Relaxed structures from a DFT study of an adlayer of NH on Sc/Si-terminated ScSi(010) (axes c < a < b)

They can include metastable forms and reference structures, such as a clean host or a free molecule. Learned potentials proposed many of the starting structures, and made any amorphous part.

A slab (HNSc32Si32), relaxed in rev-vdW-DF2 with the first 32 atoms held:
66
Lattice="10.8048 0 0 -0.896 10.7675 0 0 0 25" pbc="T T F"
Sc 0.619 0.673 6
Sc 6.022 0.673 6
Sc 3.096 3.365 6
Sc 8.499 3.365 6
Sc 0.171 6.057 6
Sc 5.574 6.057 6
Sc 2.648 8.749 6
Sc 8.051 8.749 6
Si 3.321 0.673 6.562
Si 8.723 0.673 6.562
Si 0.395 3.365 6.562
Si 5.798 3.365 6.562
Si 2.873 6.057 6.562
Si 8.275 6.057 6.562
Si -0.053 8.749 6.562
Si 5.35 8.749 6.562
Si 4.559 2.019 8.182
Si 9.961 2.019 8.182
Si 1.634 4.711 8.182
Si 7.036 4.711 8.182
Si 4.111 7.403 8.182
Si 9.514 7.403 8.182
Si 1.186 10.095 8.182
Si 6.588 10.095 8.182
Sc 1.858 2.019 8.744
Sc 7.26 2.019 8.744
Sc 4.335 4.711 8.744
Sc 9.738 4.711 8.744
Sc 1.41 7.403 8.744
Sc 6.812 7.403 8.744
Sc 3.887 10.095 8.744
Sc 9.289 10.095 8.744
Sc 4.533 2.006 10.949
Sc 9.92 2.058 10.906
Sc 1.632 4.69 10.937
Sc 7.031 4.716 10.932
Sc 4.129 7.386 10.92
Sc 9.524 7.43 10.949
Sc 1.201 10.081 10.933
Sc 6.609 10.098 10.937
Si 7.227 2.023 11.483
Si 4.33 4.695 11.496
Si 9.73 4.743 11.483
Si 1.418 7.381 11.477
Si 6.827 7.409 11.496
Si 3.909 10.088 11.477
Si 1.826 1.977 11.569
Si 9.328 10.13 11.569
Si 8.472 3.389 13.124
Si 2.709 8.693 13.058
Si 6.001 0.666 13.162
Si 3.087 3.341 13.17
Si 0.176 6.077 13.162
Si 5.581 6.05 13.158
Si 8.074 8.76 13.17
Si 0.547 0.739 13.28
Sc 3.256 0.567 13.642
Sc 8.673 0.717 13.574
Sc 0.347 3.411 13.574
Sc 5.78 3.352 13.579
Sc 2.878 6.036 13.562
Sc 8.286 6.075 13.579
Sc 5.371 8.745 13.562
Sc 0.048 8.822 13.642
N 0.573 10.659 14.651
H 1.097 0.233 15.547

A slab (HNSc32Si32), relaxed in rev-vdW-DF2 with the first 32 atoms held:
66
Lattice="10.8048 0 0 -0.896 10.7675 0 0 0 25" pbc="T T F"
Sc 0.619 0.673 6
Sc 6.022 0.673 6
Sc 3.096 3.365 6
Sc 8.499 3.365 6
Sc 0.171 6.057 6
Sc 5.574 6.057 6
Sc 2.648 8.749 6
Sc 8.051 8.749 6
Si 3.321 0.673 6.562
Si 8.723 0.673 6.562
Si 0.395 3.365 6.562
Si 5.798 3.365 6.562
Si 2.873 6.057 6.562
Si 8.275 6.057 6.562
Si -0.053 8.749 6.562
Si 5.35 8.749 6.562
Si 4.559 2.019 8.182
Si 9.961 2.019 8.182
Si 1.634 4.711 8.182
Si 7.036 4.711 8.182
Si 4.111 7.403 8.182
Si 9.514 7.403 8.182
Si 1.186 10.095 8.182
Si 6.588 10.095 8.182
Sc 1.858 2.019 8.744
Sc 7.26 2.019 8.744
Sc 4.335 4.711 8.744
Sc 9.738 4.711 8.744
Sc 1.41 7.403 8.744
Sc 6.812 7.403 8.744
Sc 3.887 10.095 8.744
Sc 9.289 10.095 8.744
Sc 4.539 1.991 10.921
Sc 9.924 2.026 10.94
Sc 1.608 4.689 10.921
Sc 9.547 7.411 10.928
Sc 1.196 10.057 10.94
Sc 6.594 10.129 10.928
Sc 7.012 4.74 10.984
Sc 4.142 7.381 10.984
Si 1.826 1.984 11.441
Si 6.85 7.444 11.441
Si 7.227 2.047 11.529
Si 4.331 4.707 11.504
Si 9.72 4.714 11.508
Si 1.441 7.372 11.529
Si 3.892 10.078 11.508
Si 9.296 10.102 11.486
Si 3.016 3.277 13.046
Si 0.614 0.667 13.144
Si 8.068 8.767 13.127
Si 6.008 0.691 13.171
Si 8.46 3.382 13.198
Si 0.19 6.045 13.171
Si 5.635 6.123 13.238
Si 2.669 8.711 13.198
Sc 3.308 0.652 13.566
Sc 8.725 0.681 13.575
Sc 0.375 3.351 13.566
Sc 8.294 6.091 13.568
Sc -0.045 8.751 13.575
Sc 5.383 8.77 13.568
Sc 5.675 3.444 13.674
Sc 2.961 5.941 13.674
N 4.767 5.18 14.647
H 5.126 5.57 15.529

A slab (HNSc32Si32), relaxed in rev-vdW-DF2 with the first 32 atoms held:
66
Lattice="10.8048 0 0 -0.896 10.7675 0 0 0 25" pbc="T T F"
Sc 0.619 0.673 6
Sc 6.022 0.673 6
Sc 3.096 3.365 6
Sc 8.499 3.365 6
Sc 0.171 6.057 6
Sc 5.574 6.057 6
Sc 2.648 8.749 6
Sc 8.051 8.749 6
Si 3.321 0.673 6.562
Si 8.723 0.673 6.562
Si 0.395 3.365 6.562
Si 5.798 3.365 6.562
Si 2.873 6.057 6.562
Si 8.275 6.057 6.562
Si -0.053 8.749 6.562
Si 5.35 8.749 6.562
Si 4.559 2.019 8.182
Si 9.961 2.019 8.182
Si 1.634 4.711 8.182
Si 7.036 4.711 8.182
Si 4.111 7.403 8.182
Si 9.514 7.403 8.182
Si 1.186 10.095 8.182
Si 6.588 10.095 8.182
Sc 1.858 2.019 8.744
Sc 7.26 2.019 8.744
Sc 4.335 4.711 8.744
Sc 9.738 4.711 8.744
Sc 1.41 7.403 8.744
Sc 6.812 7.403 8.744
Sc 3.887 10.095 8.744
Sc 9.289 10.095 8.744
Sc 4.541 2.035 10.913
Sc 1.634 4.711 10.938
Sc 7.037 4.708 10.936
Sc 9.533 7.385 10.917
Sc 1.189 10.094 10.936
Sc 9.946 2.003 10.962
Sc 4.126 7.42 10.962
Sc 6.588 10.095 10.953
Si 1.836 2.017 11.502
Si 7.253 2.023 11.499
Si 4.336 4.733 11.502
Si 9.736 4.688 11.507
Si 1.433 7.406 11.507
Si 6.817 7.393 11.491
Si 3.882 10.102 11.499
Si 9.3 10.091 11.491
Si 8.128 8.678 13.033
Si 5.946 0.743 13.06
Si 0.581 0.66 13.17
Si 8.492 3.315 13.177
Si 3.081 3.38 13.153
Si 0.187 6.043 13.16
Si 5.583 6.096 13.17
Si 2.697 8.76 13.177
Sc 3.297 0.695 13.57
Sc 0.386 3.352 13.598
Sc 5.774 3.387 13.57
Sc 8.293 6.028 13.575
Sc 2.885 6.067 13.598
Sc -0.023 8.732 13.575
Sc 8.55 0.468 13.882
Sc 5.539 8.938 13.882
N 6.521 10.156 15.204
H 5.959 10.677 15.896

A slab (H4N4Sc32Si32), relaxed in rev-vdW-DF2 with the first 32 atoms held:
72
Lattice="10.8048 0 0 -0.896 10.7675 0 0 0 25" pbc="T T F"
Sc 0.619 0.673 6
Sc 6.022 0.673 6
Sc 3.096 3.365 6
Sc 8.499 3.365 6
Sc 0.171 6.057 6
Sc 5.574 6.057 6
Sc 2.648 8.749 6
Sc 8.051 8.749 6
Si 3.321 0.673 6.562
Si 8.723 0.673 6.562
Si 0.395 3.365 6.562
Si 5.798 3.365 6.562
Si 2.873 6.057 6.562
Si 8.275 6.057 6.562
Si -0.053 8.749 6.562
Si 5.35 8.749 6.562
Si 4.559 2.019 8.182
Si 9.961 2.019 8.182
Si 1.634 4.711 8.182
Si 7.036 4.711 8.182
Si 4.111 7.403 8.182
Si 9.514 7.403 8.182
Si 1.186 10.095 8.182
Si 6.588 10.095 8.182
Sc 1.858 2.019 8.744
Sc 7.26 2.019 8.744
Sc 4.335 4.711 8.744
Sc 9.738 4.711 8.744
Sc 1.41 7.403 8.744
Sc 6.812 7.403 8.744
Sc 3.887 10.095 8.744
Sc 9.289 10.095 8.744
Sc 4.563 2.042 10.924
Sc 10.01 1.992 10.936
Sc 1.572 4.713 10.886
Sc 6.968 4.705 10.949
Sc 9.486 7.375 10.897
Sc 6.617 10.107 10.894
Sc 4.064 7.387 10.986
Sc 1.22 10.096 10.989
Si 9.665 4.668 11.421
Si 3.91 10.06 11.423
Si 7.324 2.047 11.46
Si 1.394 7.429 11.505
Si 6.765 7.357 11.505
Si 9.362 10.084 11.511
Si 1.897 2.038 11.59
Si 4.264 4.692 11.602
Si 6.043 0.674 12.901
Si 0.094 5.957 12.966
Si 8.059 8.738 12.959
Si 0.638 0.622 13.225
Si 8.479 3.366 13.174
Si 5.527 6.073 13.229
Si 2.676 8.828 13.276
Si 3.027 3.432 13.362
Sc 3.387 0.743 13.617
Sc 8.646 0.672 13.596
Sc 5.745 3.336 13.627
Sc 0.345 3.364 13.578
Sc 8.285 6.115 13.625
Sc 5.348 8.863 13.61
Sc 2.696 6.153 13.696
Sc -0.054 8.527 13.788
N 6.736 0.059 14.496
N 8.715 8.091 14.534
N 4.045 2.517 14.671
N 1.819 7.857 14.68
H 6.274 0.467 15.32
H 8.287 8.484 15.382
H 3.701 2.841 15.586
H 2.155 8.257 15.567

A slab (H4N4Sc32Si32), relaxed in rev-vdW-DF2 with the first 32 atoms held:
72
Lattice="10.8048 0 0 -0.896 10.7675 0 0 0 25" pbc="T T F"
Sc 0.619 0.673 6
Sc 6.022 0.673 6
Sc 3.096 3.365 6
Sc 8.499 3.365 6
Sc 0.171 6.057 6
Sc 5.574 6.057 6
Sc 2.648 8.749 6
Sc 8.051 8.749 6
Si 3.321 0.673 6.562
Si 8.723 0.673 6.562
Si 0.395 3.365 6.562
Si 5.798 3.365 6.562
Si 2.873 6.057 6.562
Si 8.275 6.057 6.562
Si -0.053 8.749 6.562
Si 5.35 8.749 6.562
Si 4.559 2.019 8.182
Si 9.961 2.019 8.182
Si 1.634 4.711 8.182
Si 7.036 4.711 8.182
Si 4.111 7.403 8.182
Si 9.514 7.403 8.182
Si 1.186 10.095 8.182
Si 6.588 10.095 8.182
Sc 1.858 2.019 8.744
Sc 7.26 2.019 8.744
Sc 4.335 4.711 8.744
Sc 9.738 4.711 8.744
Sc 1.41 7.403 8.744
Sc 6.812 7.403 8.744
Sc 3.887 10.095 8.744
Sc 9.289 10.095 8.744
Sc 9.951 2.037 10.875
Sc 7.056 4.702 10.875
Sc 4.14 7.403 10.894
Sc 1.184 10.123 10.894
Sc 4.555 2.048 10.994
Sc 1.667 4.728 10.986
Sc 9.527 7.437 10.986
Sc 6.617 10.093 10.994
Si 9.756 4.731 11.375
Si 3.914 10.124 11.356
Si 7.239 1.996 11.482
Si 1.399 7.391 11.475
Si 1.853 2.017 11.59
Si 4.356 4.75 11.618
Si 6.811 7.398 11.59
Si 9.327 10.118 11.618
Si 2.714 8.82 12.867
Si 8.562 3.433 12.96
Si 5.953 0.599 13.229
Si 0.159 6.044 13.187
Si 0.541 0.743 13.278
Si 3.114 3.406 13.26
Si 5.649 5.985 13.279
Si 8.091 8.77 13.26
Sc 3.264 0.607 13.62
Sc 0.362 3.426 13.571
Sc 8.338 6.029 13.571
Sc 5.288 8.688 13.62
Sc 8.588 0.818 13.697
Sc 5.953 3.243 13.697
Sc 2.858 6.304 13.785
Sc 0.195 8.755 13.785
N 4.758 6.856 14.642
N 0.587 10.695 14.641
N 6.815 1.534 14.685
N 0.976 6.931 14.655
H 1.129 0.255 15.549
H 6.434 1.121 15.547
H 0.604 6.528 15.524
H 5.114 6.531 15.55

A slab (H4N4Sc32Si32), relaxed in rev-vdW-DF2 with the first 32 atoms held:
72
Lattice="10.8048 0 0 -0.896 10.7675 0 0 0 25" pbc="T T F"
Sc 0.619 0.673 6
Sc 6.022 0.673 6
Sc 3.096 3.365 6
Sc 8.499 3.365 6
Sc 0.171 6.057 6
Sc 5.574 6.057 6
Sc 2.648 8.749 6
Sc 8.051 8.749 6
Si 3.321 0.673 6.562
Si 8.723 0.673 6.562
Si 0.395 3.365 6.562
Si 5.798 3.365 6.562
Si 2.873 6.057 6.562
Si 8.275 6.057 6.562
Si -0.053 8.749 6.562
Si 5.35 8.749 6.562
Si 4.559 2.019 8.182
Si 9.961 2.019 8.182
Si 1.634 4.711 8.182
Si 7.036 4.711 8.182
Si 4.111 7.403 8.182
Si 9.514 7.403 8.182
Si 1.186 10.095 8.182
Si 6.588 10.095 8.182
Sc 1.858 2.019 8.744
Sc 7.26 2.019 8.744
Sc 4.335 4.711 8.744
Sc 9.738 4.711 8.744
Sc 1.41 7.403 8.744
Sc 6.812 7.403 8.744
Sc 3.887 10.095 8.744
Sc 9.289 10.095 8.744
Sc 4.559 2.019 10.906
Sc 9.961 2.019 10.92
Sc 1.569 4.641 10.917
Sc 9.513 7.403 10.907
Sc 6.653 10.164 10.917
Sc 6.951 4.789 11.012
Sc 1.271 10.017 11.012
Sc 4.111 7.403 11.118
Si 1.85 1.942 11.455
Si 7.268 2.096 11.455
Si 4.262 4.705 11.485
Si 9.661 4.697 11.456
Si 1.409 7.329 11.484
Si 6.813 7.477 11.484
Si 3.96 10.101 11.485
Si 9.366 10.109 11.456
Si 6.118 0.782 13.048
Si 3 3.256 13.047
Si 0.072 5.952 13.05
Si 8.149 8.853 13.05
Si 0.665 0.631 13.178
Si 8.453 3.407 13.18
Si 5.523 6.108 13.29
Si 2.698 8.698 13.289
Sc 3.43 0.632 13.619
Sc 8.758 0.71 13.553
Sc 0.36 3.328 13.552
Sc 5.688 3.407 13.619
Sc 8.228 6.16 13.618
Sc -0.006 8.645 13.62
Sc 2.784 5.955 13.736
Sc 5.437 8.852 13.736
N 6.469 7.103 14.546
N 1.754 7.705 14.547
N 4.617 5.085 14.552
N 3.605 9.721 14.551
H 4.856 5.318 15.526
H 6.268 6.858 15.527
H 1.96 7.949 15.526
H 3.368 9.491 15.526

A slab (H6N6Sc32Si32), relaxed in rev-vdW-DF2 with the first 32 atoms held:
76
Lattice="10.8048 0 0 -0.896 10.7675 0 0 0 25" pbc="T T F"
Sc 0.619 0.673 6
Sc 6.022 0.673 6
Sc 3.096 3.365 6
Sc 8.499 3.365 6
Sc 0.171 6.057 6
Sc 5.574 6.057 6
Sc 2.648 8.749 6
Sc 8.051 8.749 6
Si 3.321 0.673 6.562
Si 8.723 0.673 6.562
Si 0.395 3.365 6.562
Si 5.798 3.365 6.562
Si 2.873 6.057 6.562
Si 8.275 6.057 6.562
Si -0.053 8.749 6.562
Si 5.35 8.749 6.562
Si 4.559 2.019 8.182
Si 9.961 2.019 8.182
Si 1.634 4.711 8.182
Si 7.036 4.711 8.182
Si 4.111 7.403 8.182
Si 9.514 7.403 8.182
Si 1.186 10.095 8.182
Si 6.588 10.095 8.182
Sc 1.858 2.019 8.744
Sc 7.26 2.019 8.744
Sc 4.335 4.711 8.744
Sc 9.738 4.711 8.744
Sc 1.41 7.403 8.744
Sc 6.812 7.403 8.744
Sc 3.887 10.095 8.744
Sc 9.289 10.095 8.744
Sc 1.619 4.721 10.882
Sc 7.024 4.706 10.935
Sc 9.446 7.335 10.907
Sc 6.593 10.083 10.884
Sc 10.071 1.947 11.008
Sc 4.611 2.101 10.969
Sc 4.024 7.488 11.014
Sc 1.189 10.107 11.128
Si 7.401 2.038 11.45
Si 4.341 4.823 11.44
Si 6.727 7.375 11.441
Si 1.923 2.037 11.488
Si 9.716 4.63 11.462
Si 1.335 7.405 11.478
Si 9.308 10.029 11.477
Si 3.887 10.129 11.492
Si 6.116 0.763 12.898
Si 3.117 3.541 12.942
Si 0.065 5.959 13.038
Si 7.965 8.624 12.982
Si 8.549 3.332 13.185
Si 5.507 6.146 13.193
Si 0.785 0.634 13.332
Si 2.548 8.884 13.312
Sc 0.511 3.343 13.643
Sc 8.237 6.028 13.566
Sc 2.742 6.138 13.623
Sc 8.814 0.485 13.689
Sc -0.162 8.654 13.718
Sc 5.331 8.985 13.722
Sc 5.71 3.413 13.803
Sc 3.629 1.144 14.241
N 6.881 0.22 14.44
N 1.661 7.784 14.532
N 1.56 1.702 14.638
N 3.425 9.847 14.558
N 9.708 10.407 14.56
H 6.379 0.694 15.213
N 4.91 2.321 15.316
H 1.857 8.005 15.519
H 3.286 9.54 15.532
H 9.904 10.614 15.549
H 1.219 1.483 15.585
H 4.666 2.664 16.255

A slab (H6N6Sc32Si32), relaxed in rev-vdW-DF2 with the first 32 atoms held:
76
Lattice="10.8048 0 0 -0.896 10.7675 0 0 0 25" pbc="T T F"
Sc 0.619 0.673 6
Sc 6.022 0.673 6
Sc 3.096 3.365 6
Sc 8.499 3.365 6
Sc 0.171 6.057 6
Sc 5.574 6.057 6
Sc 2.648 8.749 6
Sc 8.051 8.749 6
Si 3.321 0.673 6.562
Si 8.723 0.673 6.562
Si 0.395 3.365 6.562
Si 5.798 3.365 6.562
Si 2.873 6.057 6.562
Si 8.275 6.057 6.562
Si -0.053 8.749 6.562
Si 5.35 8.749 6.562
Si 4.559 2.019 8.182
Si 9.961 2.019 8.182
Si 1.634 4.711 8.182
Si 7.036 4.711 8.182
Si 4.111 7.403 8.182
Si 9.514 7.403 8.182
Si 1.186 10.095 8.182
Si 6.588 10.095 8.182
Sc 1.858 2.019 8.744
Sc 7.26 2.019 8.744
Sc 4.335 4.711 8.744
Sc 9.738 4.711 8.744
Sc 1.41 7.403 8.744
Sc 6.812 7.403 8.744
Sc 3.887 10.095 8.744
Sc 9.289 10.095 8.744
Sc 4.612 2.029 10.901
Sc 1.581 4.694 10.898
Sc 7.021 4.715 10.936
Sc 6.61 10.147 10.949
Sc 10.008 1.984 11.009
Sc 9.489 7.358 10.952
Sc 4.029 7.469 11.03
Sc 1.236 10.056 11.117
Si 4.297 4.741 11.397
Si 6.79 7.459 11.387
Si 9.35 10.085 11.408
Si 1.897 1.983 11.465
Si 7.298 2.068 11.496
Si 9.703 4.664 11.494
Si 1.369 7.352 11.504
Si 3.927 10.148 11.502
Si 3.123 3.388 12.942
Si 5.515 6.086 12.901
Si 8.037 8.732 12.948
Si 6.084 0.814 13.115
Si 0.105 5.914 13.107
Si 0.625 0.568 13.246
Si 8.494 3.392 13.236
Si 2.687 8.746 13.3
Sc 8.741 0.668 13.579
Sc 0.493 3.266 13.645
Sc 5.725 3.503 13.649
Sc 8.221 6.145 13.593
Sc 3.354 0.74 13.749
Sc 2.905 6 13.742
Sc -0.029 8.62 13.689
Sc 5.435 8.853 13.698
N 9.514 10.259 14.447
N 4.945 5.45 14.53
N 7.316 7.977 14.509
N 3.598 9.783 14.538
N 1.487 1.529 14.587
N 1.778 7.711 14.552
H 5.409 5.94 15.306
H 7.753 8.417 15.332
H 9.668 10.456 15.45
H 1.2 1.246 15.533
H 1.992 7.945 15.532
H 3.406 9.547 15.523

A slab (H6N6Sc32Si32), relaxed in rev-vdW-DF2 with the first 32 atoms held:
76
Lattice="10.8048 0 0 -0.896 10.7675 0 0 0 25" pbc="T T F"
Sc 0.619 0.673 6
Sc 6.022 0.673 6
Sc 3.096 3.365 6
Sc 8.499 3.365 6
Sc 0.171 6.057 6
Sc 5.574 6.057 6
Sc 2.648 8.749 6
Sc 8.051 8.749 6
Si 3.321 0.673 6.562
Si 8.723 0.673 6.562
Si 0.395 3.365 6.562
Si 5.798 3.365 6.562
Si 2.873 6.057 6.562
Si 8.275 6.057 6.562
Si -0.053 8.749 6.562
Si 5.35 8.749 6.562
Si 4.559 2.019 8.182
Si 9.961 2.019 8.182
Si 1.634 4.711 8.182
Si 7.036 4.711 8.182
Si 4.111 7.403 8.182
Si 9.514 7.403 8.182
Si 1.186 10.095 8.182
Si 6.588 10.095 8.182
Sc 1.858 2.019 8.744
Sc 7.26 2.019 8.744
Sc 4.335 4.711 8.744
Sc 9.738 4.711 8.744
Sc 1.41 7.403 8.744
Sc 6.812 7.403 8.744
Sc 3.887 10.095 8.744
Sc 9.289 10.095 8.744
Sc 4.619 2.102 10.908
Sc 1.639 4.71 10.887
Sc 7.018 4.7 10.91
Sc 9.432 7.324 10.917
Sc 6.566 10.098 10.895
Sc 10.045 1.903 11.004
Sc 4.037 7.49 11.019
Sc 1.173 10.114 11.115
Si 7.33 2.032 11.435
Si 9.716 4.563 11.437
Si 4.338 4.803 11.442
Si 1.926 2.026 11.473
Si 1.376 7.425 11.48
Si 6.737 7.361 11.501
Si 9.283 9.988 11.514
Si 3.875 10.176 11.477
Si 0.085 5.979 12.86
Si 6.104 0.791 13.025
Si 3.199 3.479 13.004
Si 7.919 8.675 13.085
Si 8.522 3.292 13.17
Si 5.465 6.1 13.203
Si 0.664 0.64 13.294
Si 2.551 8.846 13.3
Sc 8.748 0.598 13.613
Sc 5.822 3.4 13.56
Sc 8.196 6.002 13.56
Sc 5.242 8.877 13.63
Sc 3.414 0.804 13.726
Sc 0.547 3.36 13.676
Sc 2.617 6.071 13.697
Sc -0.254 8.645 13.81
N 1.596 1.657 14.541
N 0.606 5.311 14.458
N 8.662 7.808 14.546
N 1.624 7.902 14.556
N 3.533 9.826 14.553
N 9.599 10.489 14.557
H 0.239 5.817 15.271
H 8.292 8.227 15.411
H 1.37 1.442 15.522
H 1.879 8.124 15.528
H 3.316 9.598 15.533
H 9.81 10.745 15.531

A slab (H6N6Sc32Si32), relaxed in rev-vdW-DF2 with the first 32 atoms held:
76
Lattice="10.8048 0 0 -0.896 10.7675 0 0 0 25" pbc="T T F"
Sc 0.619 0.673 6
Sc 6.022 0.673 6
Sc 3.096 3.365 6
Sc 8.499 3.365 6
Sc 0.171 6.057 6
Sc 5.574 6.057 6
Sc 2.648 8.749 6
Sc 8.051 8.749 6
Si 3.321 0.673 6.562
Si 8.723 0.673 6.562
Si 0.395 3.365 6.562
Si 5.798 3.365 6.562
Si 2.873 6.057 6.562
Si 8.275 6.057 6.562
Si -0.053 8.749 6.562
Si 5.35 8.749 6.562
Si 4.559 2.019 8.182
Si 9.961 2.019 8.182
Si 1.634 4.711 8.182
Si 7.036 4.711 8.182
Si 4.111 7.403 8.182
Si 9.514 7.403 8.182
Si 1.186 10.095 8.182
Si 6.588 10.095 8.182
Sc 1.858 2.019 8.744
Sc 7.26 2.019 8.744
Sc 4.335 4.711 8.744
Sc 9.738 4.711 8.744
Sc 1.41 7.403 8.744
Sc 6.812 7.403 8.744
Sc 3.887 10.095 8.744
Sc 9.289 10.095 8.744
Sc 10.022 1.943 10.922
Sc 4.572 2.08 10.899
Sc 1.599 4.695 10.892
Sc 6.975 4.729 10.91
Sc 9.469 7.354 10.891
Sc 6.635 10.073 10.905
Sc 4.089 7.472 10.991
Sc 1.222 10.128 11.024
Si 7.307 2.034 11.323
Si 9.676 4.63 11.38
Si 1.416 7.452 11.405
Si 3.905 10.144 11.455
Si 1.916 2.043 11.637
Si 9.293 10.051 11.596
Si 4.33 4.74 11.689
Si 6.78 7.383 11.7
Si 0.093 6.02 12.802
Si 6.126 0.796 12.876
Si 8.468 3.242 12.965
Si 0.659 0.671 13.263
Si 8.128 8.624 13.301
Si 2.651 8.787 13.25
Si 2.99 3.476 13.363
Si 5.44 6.189 13.403
Sc 8.697 0.598 13.639
Sc 0.256 3.481 13.633
Sc 2.69 6.156 13.602
Sc -0.001 8.676 13.586
Sc 3.572 0.746 13.738
Sc 5.825 3.378 13.736
Sc 8.355 5.792 13.762
Sc 5.345 9.044 13.754
N -0.406 5.41 14.479
N 6.445 5.281 14.639
N 1.674 7.774 14.553
N 7.238 9.519 14.647
N 3.513 9.751 14.599
N 4.008 2.637 14.653
H 0.056 5.949 15.222
H 1.931 8.04 15.512
H 3.257 9.461 15.55
H 3.668 2.938 15.575
H 6.132 5.543 15.582
H 7.605 9.219 15.559

A slab (H8N8Sc32Si32), relaxed in rev-vdW-DF2 with the first 32 atoms held:
80
Lattice="10.8048 0 0 -0.896 10.7675 0 0 0 25" pbc="T T F"
Sc 0.619 0.673 6
Sc 6.022 0.673 6
Sc 3.096 3.365 6
Sc 8.499 3.365 6
Sc 0.171 6.057 6
Sc 5.574 6.057 6
Sc 2.648 8.749 6
Sc 8.051 8.749 6
Si 3.321 0.673 6.562
Si 8.723 0.673 6.562
Si 0.395 3.365 6.562
Si 5.798 3.365 6.562
Si 2.873 6.057 6.562
Si 8.275 6.057 6.562
Si -0.053 8.749 6.562
Si 5.35 8.749 6.562
Si 4.559 2.019 8.182
Si 9.961 2.019 8.182
Si 1.634 4.711 8.182
Si 7.036 4.711 8.182
Si 4.111 7.403 8.182
Si 9.514 7.403 8.182
Si 1.186 10.095 8.182
Si 6.588 10.095 8.182
Sc 1.858 2.019 8.744
Sc 7.26 2.019 8.744
Sc 4.335 4.711 8.744
Sc 9.738 4.711 8.744
Sc 1.41 7.403 8.744
Sc 6.812 7.403 8.744
Sc 3.887 10.095 8.744
Sc 9.289 10.095 8.744
Sc 1.605 4.709 10.88
Sc 9.456 7.325 10.917
Sc 6.602 10.114 10.887
Sc 10.068 1.917 11
Sc 4.614 2.106 10.964
Sc 7 4.727 10.952
Sc 4.029 7.486 11.056
Sc 1.205 10.069 11.124
Si 1.916 1.999 11.446
Si 7.378 2.063 11.435
Si 4.329 4.835 11.445
Si 6.765 7.434 11.357
Si 9.688 4.635 11.492
Si 1.343 7.373 11.483
Si 9.317 10.008 11.482
Si 3.904 10.14 11.506
Si 6.095 0.838 12.925
Si 3.09 3.469 12.87
Si 7.954 8.612 12.979
Si 0.068 5.934 13.064
Si 5.53 6.236 13.121
Si 8.55 3.274 13.166
Si 0.784 0.591 13.314
Si 2.555 8.84 13.32
Sc 0.548 3.303 13.626
Sc 8.208 5.959 13.623
Sc 8.83 0.433 13.698
Sc 2.8 6.065 13.74
Sc -0.167 8.629 13.715
Sc 5.333 9.046 13.715
Sc 3.604 1.1 14.242
Sc 5.555 3.592 14.203
N 6.89 0.301 14.451
N 1.653 7.744 14.52
N 1.54 1.662 14.624
N 7.691 4.054 14.575
N 4.671 5.539 14.645
N 3.43 9.806 14.57
N 9.71 10.373 14.566
H 6.364 0.722 15.238
N 4.767 2.219 15.467
H 8.108 3.747 15.465
H 5.056 5.968 15.498
H 1.831 7.946 15.515
H 3.291 9.499 15.544
H -0.879 10.58 15.55
H 1.204 1.442 15.571
H 4.524 2.455 16.438

A slab (H8N8Sc32Si32), relaxed in rev-vdW-DF2 with the first 32 atoms held:
80
Lattice="10.8048 0 0 -0.896 10.7675 0 0 0 25" pbc="T T F"
Sc 0.619 0.673 6
Sc 6.022 0.673 6
Sc 3.096 3.365 6
Sc 8.499 3.365 6
Sc 0.171 6.057 6
Sc 5.574 6.057 6
Sc 2.648 8.749 6
Sc 8.051 8.749 6
Si 3.321 0.673 6.562
Si 8.723 0.673 6.562
Si 0.395 3.365 6.562
Si 5.798 3.365 6.562
Si 2.873 6.057 6.562
Si 8.275 6.057 6.562
Si -0.053 8.749 6.562
Si 5.35 8.749 6.562
Si 4.559 2.019 8.182
Si 9.961 2.019 8.182
Si 1.634 4.711 8.182
Si 7.036 4.711 8.182
Si 4.111 7.403 8.182
Si 9.514 7.403 8.182
Si 1.186 10.095 8.182
Si 6.588 10.095 8.182
Sc 1.858 2.019 8.744
Sc 7.26 2.019 8.744
Sc 4.335 4.711 8.744
Sc 9.738 4.711 8.744
Sc 1.41 7.403 8.744
Sc 6.812 7.403 8.744
Sc 3.887 10.095 8.744
Sc 9.289 10.095 8.744
Sc 4.637 2.094 10.904
Sc 1.591 4.702 10.892
Sc 7.014 4.717 10.9
Sc 9.409 7.327 10.93
Sc 6.594 10.124 10.92
Sc 10.095 1.938 10.954
Sc 3.989 7.496 10.99
Sc 1.236 10.085 11.094
Si 4.308 4.797 11.385
Si 6.682 7.393 11.415
Si 9.364 10.055 11.4
Si 1.96 2.009 11.463
Si 9.69 4.6 11.538
Si 1.335 7.365 11.51
Si 3.938 10.156 11.5
Si 7.385 2.072 11.56
Si 7.98 8.713 12.836
Si 3.194 3.479 12.959
Si 5.346 6.137 13.045
Si 6.063 0.816 13.07
Si -0.029 6.002 13.069
Si 0.666 0.612 13.231
Si 8.605 3.324 13.302
Si 2.652 8.813 13.296
Sc 8.808 0.592 13.622
Sc 5.831 3.538 13.602
Sc -0.085 8.686 13.647
Sc 3.361 0.814 13.712
Sc 0.614 3.281 13.709
Sc 2.62 6.05 13.702
Sc 7.943 6.124 13.746
Sc 5.47 8.942 13.814
N 6.961 0.219 14.534
N 0.708 5.22 14.529
N 1.685 7.872 14.547
N 7.459 8.089 14.488
N 3.533 9.855 14.511
N 9.616 10.322 14.474
N 1.559 1.549 14.588
N 7.639 4.181 14.614
H 7.921 8.625 15.233
H 6.493 0.505 15.403
H 0.391 5.67 15.395
H 1.279 1.273 15.537
H 1.913 8.115 15.52
H 3.326 9.655 15.5
H 9.796 10.568 15.458
H 7.939 3.876 15.55
